Relaxed structures: Cmmm Nb5B6(010) on Cmcm BaPd(010)

2 cells of Nb5B6(010) on 1 of BaPd(010), with [101] along [100]; the film is strained by +2.0% and −4.5% in the plane and +0.9% along its normal. The learned potential PET-MAD placed the film on the substrate, for up to three pairs of terminations. DFT then relaxed up to 6 Å on each side of the interface, with the rest of the substrate held and the rest of the film rigid, and the same atoms of each slab alone.

The interface (24 B, 4 Ba, 20 Nb and 4 Pd atoms), relaxed in r2SCAN+rVV10:
52
Lattice="4.3947 0 0 0 4.611 0 0 0 46.08" pbc="T T F"
Ba 2.198 1.16 6.579
Pd 4.391 3.467 7.559
Pd 0.003 1.16 9.06
Ba 2.195 3.462 9.898
Ba 4.385 1.154 12.499
Pd 2.196 3.459 13.127
Ba 0.027 3.448 15.808
Pd 2.233 1.137 17.312
Nb 0.032 1.14 18.968
Nb 2.227 3.444 18.976
B 2.228 1.139 19.827
B 0.031 3.444 19.774
B 3.332 2.294 20.742
B 1.124 4.594 20.743
Nb 1.132 2.291 21.546
Nb 3.325 4.598 21.546
Nb 3.327 2.292 23.409
Nb 1.129 4.597 23.409
B 1.129 2.292 24.158
B 3.326 4.597 24.158
B 0.031 1.139 25.12
B 2.228 3.444 25.12
Nb 2.229 1.139 26.028
Nb 0.032 3.444 26.028
B 0.031 1.139 26.936
B 2.228 3.445 26.936
B 1.13 2.293 27.9
B 3.327 4.598 27.9
Nb 3.327 2.293 28.657
Nb 1.13 4.598 28.657
Nb 1.129 2.293 30.483
Nb 3.326 4.598 30.483
B 3.327 2.292 31.251
B 1.13 4.597 31.251
B 2.229 1.141 32.283
B 0.031 3.446 32.283
Nb 0.031 1.14 33.051
Nb 2.228 3.445 33.051
Nb 2.228 1.139 34.877
Nb 0.03 3.445 34.877
B 0.029 1.139 35.631
B 2.227 3.444 35.631
B 1.128 2.291 36.587
B 3.325 4.596 36.587
Nb 3.326 2.29 37.49
Nb 1.129 4.595 37.49
B 1.129 2.29 38.395
B 3.326 4.595 38.395
B 0.029 1.134 39.346
B 2.226 3.439 39.346
Nb 2.226 1.136 40.063
Nb 0.029 3.442 40.063

The slab of Cmcm BaPd(010) alone (4 Ba and 4 Pd atoms), relaxed in r2SCAN+rVV10:
8
Lattice="4.3947 0 0 0 4.611 0 0 0 22.4" pbc="T T F"
Ba 2.198 1.16 6.601
Pd 4.391 3.467 7.581
Pd 0.003 1.16 9.082
Ba 2.195 3.462 9.921
Ba 4.391 1.153 12.475
Pd 2.185 3.462 13.318
Pd 2.198 1.155 14.818
Ba 0.004 3.457 15.799

The strained slab of Cmmm Nb5B6(010) alone (24 B and 20 Nb atoms), relaxed in r2SCAN+rVV10:
44
Lattice="4.3947 0 0 0 4.611 0 0 0 34.56" pbc="T T F"
Nb 0.036 1.121 6.735
Nb 2.233 3.425 6.735
B 2.233 1.12 7.497
B 0.036 3.425 7.497
B 3.332 2.273 8.456
B 1.135 4.578 8.455
Nb 1.135 2.273 9.265
Nb 3.332 4.578 9.265
Nb 3.332 2.273 11.128
Nb 1.135 4.578 11.128
B 1.134 2.273 11.874
B 3.332 4.578 11.874
B 0.037 1.12 12.837
B 2.234 3.426 12.837
Nb 2.235 1.12 13.745
Nb 0.037 3.426 13.745
B 0.037 1.12 14.653
B 2.234 3.426 14.653
B 1.135 2.274 15.616
B 3.333 4.579 15.616
Nb 3.333 2.274 16.373
Nb 1.135 4.579 16.373
Nb 1.134 2.274 18.2
Nb 3.332 4.579 18.2
B 3.332 2.273 18.968
B 1.135 4.579 18.968
B 2.234 1.122 20
B 0.037 3.427 20
Nb 0.036 1.121 20.768
Nb 2.234 3.426 20.768
Nb 2.233 1.121 22.594
Nb 0.036 3.426 22.594
B 0.035 1.12 23.348
B 2.232 3.425 23.348
B 1.133 2.272 24.304
B 3.33 4.577 24.304
Nb 3.332 2.271 25.207
Nb 1.134 4.576 25.207
B 1.134 2.271 26.112
B 3.331 4.576 26.112
B 0.034 1.115 27.062
B 2.232 3.421 27.062
Nb 2.232 1.117 27.779
Nb 0.035 3.423 27.779

The interface (24 B, 4 Ba, 20 Nb and 4 Pd atoms), relaxed in r2SCAN+rVV10:
52
Lattice="4.3947 0 0 0 4.611 0 0 0 46.08" pbc="T T F"
Ba 2.198 1.16 6.605
Pd 4.391 3.467 7.585
Pd 0.003 1.16 9.086
Ba 2.195 3.462 9.925
Ba 0.002 1.157 12.472
Pd 2.205 3.462 13.103
Ba 0.023 3.464 15.601
Pd 2.224 1.159 16.914
Nb 0.028 1.158 18.613
Nb 2.225 3.464 18.629
B 2.225 1.158 19.441
B 0.028 3.464 19.379
B 1.126 0.002 20.308
B 3.324 2.314 20.308
Nb 3.329 0 21.243
Nb 1.12 2.317 21.243
B 1.127 0.005 22.145
B 3.323 2.312 22.145
B 2.225 1.159 23.099
B 0.028 3.464 23.105
Nb 0.028 1.158 23.871
Nb 2.225 3.464 23.871
Nb 2.224 1.159 25.697
Nb 0.027 3.464 25.697
B 0.027 1.158 26.465
B 2.225 3.463 26.465
B 3.324 0.006 27.497
B 1.126 2.312 27.497
Nb 1.126 0.005 28.265
Nb 3.323 2.311 28.265
Nb 3.323 0.005 30.091
Nb 1.125 2.311 30.091
B 1.125 0.004 30.849
B 3.323 2.31 30.849
B 2.225 1.157 31.812
B 0.028 3.463 31.812
Nb 0.028 1.157 32.719
Nb 2.226 3.463 32.719
B 2.225 1.158 33.627
B 0.028 3.463 33.627
B 1.126 0.006 34.591
B 3.324 2.311 34.591
Nb 3.324 0.006 35.34
Nb 1.127 2.312 35.34
Nb 1.127 0.003 37.166
Nb 3.325 2.309 37.166
B 3.324 0.004 37.936
B 1.126 2.309 37.936
B 0.027 1.151 38.922
B 2.225 3.457 38.922
Nb 2.224 1.154 39.682
Nb 0.026 3.459 39.682

The strained slab of Cmmm Nb5B6(010) alone (24 B and 20 Nb atoms), relaxed in r2SCAN+rVV10:
44
Lattice="4.3947 0 0 0 4.611 0 0 0 34.56" pbc="T T F"
Nb 0.031 1.159 6.751
Nb 2.228 3.465 6.751
B 2.229 1.159 7.471
B 0.031 3.465 7.471
B 1.13 0.006 8.396
B 3.327 2.312 8.396
Nb 3.327 0.007 9.337
Nb 1.13 2.312 9.337
B 1.13 0.007 10.236
B 3.327 2.312 10.236
B 2.229 1.159 11.197
B 0.031 3.465 11.197
Nb 0.031 1.159 11.967
Nb 2.229 3.465 11.967
Nb 2.228 1.159 13.793
Nb 0.03 3.465 13.793
B 0.031 1.159 14.561
B 2.228 3.464 14.561
B 3.327 0.007 15.593
B 1.13 2.313 15.593
Nb 1.13 0.006 16.361
Nb 3.327 2.312 16.361
Nb 3.326 0.006 18.187
Nb 1.129 2.312 18.187
B 1.129 0.005 18.945
B 3.326 2.311 18.945
B 2.229 1.158 19.907
B 0.031 3.464 19.907
Nb 0.032 1.159 20.815
Nb 2.229 3.464 20.815
B 2.229 1.159 21.723
B 0.031 3.464 21.723
B 1.13 0.007 22.687
B 3.327 2.312 22.687
Nb 3.328 0.007 23.436
Nb 1.131 2.313 23.436
Nb 1.131 0.004 25.262
Nb 3.329 2.31 25.262
B 3.327 0.005 26.032
B 1.13 2.31 26.032
B 0.031 1.152 27.018
B 2.228 3.458 27.018
Nb 2.227 1.155 27.778
Nb 0.03 3.46 27.778
